Relaxed point defects in Pt2Ga2Al (P-3m1)

Each is one defect in a periodic cell, named by the atoms that it adds and removes. Nearby atoms may have rearranged, and its site needn't be the most stable one. Unless it was free, the lattice is the bulk crystal's, which may come from another functional.

One interstitial Si atom (Al14Ga28Pt28Si), relaxed in r2SCAN with the lattice free:
71
Lattice="2.1405 -11.1014 0.0084 6.4038 18.4989 -0.0009 6.4173 18.4936 10.3166" pbc="T T T"
Pt 4.242 -4.951 0.799
Pt 6.358 6.168 0.811
Pt 4.273 9.865 0.813
Pt 8.505 9.871 0.805
Pt 6.408 13.631 0.805
Pt 2.112 -1.054 0.891
Pt 4.097 2.4 0.892
Si 1.893 1.371 1.73
Ga 4.31 -2.583 1.818
Ga 4.222 4.976 1.815
Ga 6.371 8.62 1.813
Ga 4.391 12.366 1.813
Ga 8.505 12.373 1.816
Ga 6.327 16.058 1.816
Ga 4.087 0.106 2.476
Ga 4.235 -4.952 3.33
Ga 6.376 6.189 3.325
Ga 4.317 9.845 3.335
Ga 8.454 9.925 3.32
Ga 6.415 13.596 3.331
Ga 4.368 2.675 3.357
Ga 8.404 17.077 3.355
Pt 8.502 19.757 4.14
Pt 4.244 5.018 4.341
Pt 6.421 8.631 4.332
Pt 8.521 12.344 4.327
Pt 4.304 12.389 4.329
Pt 6.32 16.013 4.344
Pt 10.64 15.981 4.332
Al 8.538 7.411 5.139
Al 8.516 22.2 5.143
Al 6.373 3.712 5.212
Al 4.251 7.435 5.169
Al 6.389 11.125 5.176
Al 8.518 14.796 5.206
Al 10.66 18.508 5.209
Pt 8.526 17.308 5.947
Pt 10.623 20.953 5.947
Pt 6.378 6.176 5.998
Pt 4.243 9.895 5.958
Pt 8.541 9.872 5.962
Pt 6.403 13.591 6.017
Pt 10.656 13.559 6.011
Ga 8.508 19.747 6.923
Ga 6.396 8.632 6.969
Ga 8.527 12.34 6.989
Ga 10.659 16.046 6.983
Ga 6.378 16.063 6.991
Ga 12.79 19.747 6.991
Ga 10.645 23.445 6.987
Ga 8.527 9.881 8.457
Ga 6.4 13.589 8.494
Ga 10.644 13.565 8.491
Ga 8.505 17.266 8.465
Ga 10.657 21.004 8.464
Ga 12.797 24.677 8.487
Ga 10.679 28.37 8.466
Pt 8.528 19.735 9.437
Pt 8.512 12.327 9.489
Pt 6.417 16.069 9.494
Pt 10.644 16.053 9.497
Pt 12.768 19.773 9.507
Pt 10.66 23.412 9.489
Pt 12.806 27.149 9.461
Al 10.677 18.5 10.046
Al 8.535 14.845 10.305
Al 8.51 22.209 10.27
Al 12.77 22.201 10.309
Al 10.664 25.908 10.282
Al 14.911 25.905 10.278
Al 12.776 29.626 10.274
